Relaxed crystal structures

Cu2ZnO3 (I-4m2), relaxed in r2SCAN+U:
{"group": "I-4m2", "cell": {"a": 2.96, "c": 15.266}, "sites": [["Cu", "4f", 0, 0.5, 0.0837], ["Zn", "2d", 0, 0.5, 0.75], ["O", "2a", 0, 0, 0], ["O", "4e", 0, 0, 0.1675]]}

Cu3Be2O5 (P-4m2), relaxed in r2SCAN+U:
{"group": "P-4m2", "cell": {"a": 2.813, "c": 23.031}, "sites": [["Cu", "2g", 0, 0.5, 0.0573], ["Cu", "2g", 0, 0.5, 0.2857], ["Cu", "2g", 0, 0.5, 0.8289], ["Be", "2g", 0, 0.5, 0.4606], ["Be", "2g", 0, 0.5, 0.6181], ["O", "1a", 0, 0, 0], ["O", "1d", 0, 0, 0.5], ["O", "2e", 0, 0, 0.1142], ["O", "2e", 0, 0, 0.2284], ["O", "2e", 0, 0, 0.3434], ["O", "2f", 0.5, 0.5, 0.4213]]}

Cu3Be2O5 (P42/mmc), relaxed in HSE06:
{"group": "P4_2/mmc", "cell": {"a": 2.817, "c": 22.954}, "sites": [["Cu", "2c", 0, 0.5, 0], ["Cu", "4i", 0, 0.5, 0.1927], ["Be", "4i", 0, 0.5, 0.4036], ["O", "4h", 0.5, 0.5, 0.0576], ["O", "4g", 0, 0, 0.1352], ["O", "2e", 0, 0, 0.25]]}
